Relaxed structures from a DFT study of the aqueous cleavage of the Si-Si bond of SiH2(OH)-Si(SiH3)2GeH3 (a cluster model of SiGe) by HF; 3 further explicit waters

They can include metastable forms and fragments. Learned potentials proposed many of the starting structures.

The reactants' complex (1 F, 1 Ge, 19 H, 4 O and 4 Si atoms, singlet), relaxed in B3LYP-D4 in a continuum of water:
29
pbc="F F F"
O -0.516 -1.242 -1.83
Si -0.93 -1.988 -0.401
Si -0.422 -0.675 1.477
Si -1.855 1.173 1.633
Si -0.676 -1.997 3.398
Ge 1.844 0.098 1.369
F 2.343 1.835 -2.676
O -1.644 1.184 -2.387
O 2.077 -0.856 -2.3
O 0.37 2.755 -1.668
H 0.459 -1.092 -2.005
H -0.228 -3.297 -0.289
H -2.391 -2.237 -0.483
H -1.73 1.811 2.972
H -1.519 2.191 0.604
H -3.272 0.761 1.445
H -2.062 -2.529 3.5
H -0.395 -1.194 4.617
H 0.264 -3.149 3.368
H 2.778 -1.016 0.85
H 2.334 0.526 2.769
H 1.963 1.309 0.424
H 1.497 2.238 -2.232
H -1.278 0.276 -2.249
H -1.846 1.24 -3.333
H 2.229 0.106 -2.429
H 2.586 -1.084 -1.505
H -0.412 2.188 -1.939
H 0.434 2.665 -0.703

The products' complex (1 F, 1 Ge, 19 H, 4 O and 4 Si atoms, singlet), relaxed in B3LYP-D4 in a continuum of water:
29
pbc="F F F"
O 1.924 -1.88 -0.757
Si 1.403 -2.665 0.57
Si -1.294 0.318 0.652
Si -2.447 -0.671 2.436
Si -2.75 1.428 -0.81
Ge 0.334 1.861 1.488
F 2.512 -3.781 0.993
O 1.346 1.591 -2.316
O 0.335 -0.913 -2.864
O 3.159 0.418 -0.651
H 2.444 -1.017 -0.671
H 0.184 -3.421 0.236
H 1.272 -1.774 1.738
H -3.455 -1.649 1.947
H -3.151 0.375 3.224
H -1.503 -1.383 3.338
H -3.759 0.495 -1.379
H -3.467 2.516 -0.093
H -1.981 2.032 -1.932
H -0.269 2.668 2.656
H 1.588 1.125 2.004
H 0.769 2.858 0.395
H -0.603 -1.004 -2.634
H -0.613 -0.755 -0.12
H 0.707 2.096 -1.79
H 0.881 0.748 -2.547
H 0.815 -1.363 -2.134
H 2.533 0.943 -1.216
H 3.085 0.804 0.236

An intermediate (1 F, 1 Ge, 19 H, 4 O and 4 Si atoms, singlet), relaxed in B3LYP-D4 in a continuum of water:
29
pbc="F F F"
O -1.464 -2.015 0.45
Si 0.256 -1.995 0.679
Si 1.472 0.034 0.667
Si 3.019 0.293 -1.071
Si 2.582 0.312 2.711
Ge -0.056 1.873 0.501
F 0.34 -2.047 -1.133
O -2.747 -0.799 -1.36
O -3.872 1.258 -0.253
O -0.707 -0.312 -2.835
H -1.941 -1.978 1.292
H 0.06 -1.942 2.212
H 1.016 -3.281 0.693
H 3.822 1.54 -0.927
H 3.977 -0.848 -1.111
H 2.337 0.353 -2.393
H 1.615 0.433 3.837
H 3.469 -0.848 3.009
H 3.432 1.535 2.717
H 0.6 3.211 0.916
H -0.587 2.051 -0.939
H -1.284 1.665 1.42
H -0.171 -0.923 -2.273
H -3.172 0.03 -0.951
H -2.245 -1.309 -0.604
H -4.169 1.924 -0.894
H -3.22 1.718 0.302
H -2.011 -0.507 -2.011
H -0.351 0.573 -2.653

An intermediate (1 F, 1 Ge, 19 H, 4 O and 4 Si atoms, singlet), relaxed in B3LYP-D4 in a continuum of water:
29
pbc="F F F"
O 1.975 -1.748 0.009
Si 1.852 -1.929 -1.609
Si -1.423 1.003 0.264
Si -3.381 2.271 0.004
Si -2.054 -0.85 -1.03
Ge -0.036 2.174 -1.323
F 3.351 -2.063 -2.232
O 2.571 0.598 1.207
O 0.399 0.07 2.634
O 0.354 -2.439 2.126
H 2.258 -0.883 0.407
H 1.18 -3.21 -1.871
H 1.259 -0.757 -2.275
H -3.852 2.473 -1.402
H -3.235 3.647 0.57
H -4.541 1.661 0.725
H -2.424 -0.581 -2.455
H -3.234 -1.556 -0.44
H -0.984 -1.891 -1.099
H -0.096 3.716 -1.12
H 1.476 1.828 -1.187
H -0.349 1.956 -2.832
H 1.28 0.338 2.231
H 3.461 0.754 1.562
H 2.398 1.326 0.583
H 0.817 -3.008 2.76
H -0.319 0.445 1.932
H 0.361 -0.956 2.527
H 0.939 -2.39 1.333

An intermediate (1 F, 1 Ge, 19 H, 4 O and 4 Si atoms, singlet), relaxed in B3LYP-D4 in a continuum of water:
29
pbc="F F F"
O 0.902 1.153 -1.271
Si -0.518 -0.055 -2.307
Si -1.322 -0.903 -0.264
Si -2.432 -2.926 -0.68
Si -2.928 0.565 0.609
Ge 0.332 -1.29 1.421
F -1.585 -0.957 -3.297
O 0.488 2.875 0.762
O 2.987 2.148 1.643
O 3.255 0.135 -0.29
H 0.634 1.782 -0.548
H -0.995 1.274 -2.748
H 0.728 -0.605 -2.885
H -3.653 -2.714 -1.503
H -2.851 -3.572 0.594
H -1.55 -3.883 -1.402
H -2.322 1.864 1.008
H -3.985 0.845 -0.401
H -3.583 -0.019 1.811
H 1.529 -2.087 0.855
H 0.87 0.023 2.02
H -0.279 -2.121 2.571
H 1.352 2.651 1.192
H -0.191 2.56 1.378
H 2.999 1.751 2.527
H 3.149 1.399 1.027
H 4.02 0.186 -0.885
H 1.723 0.711 -0.946
H 3.225 -0.787 0.012
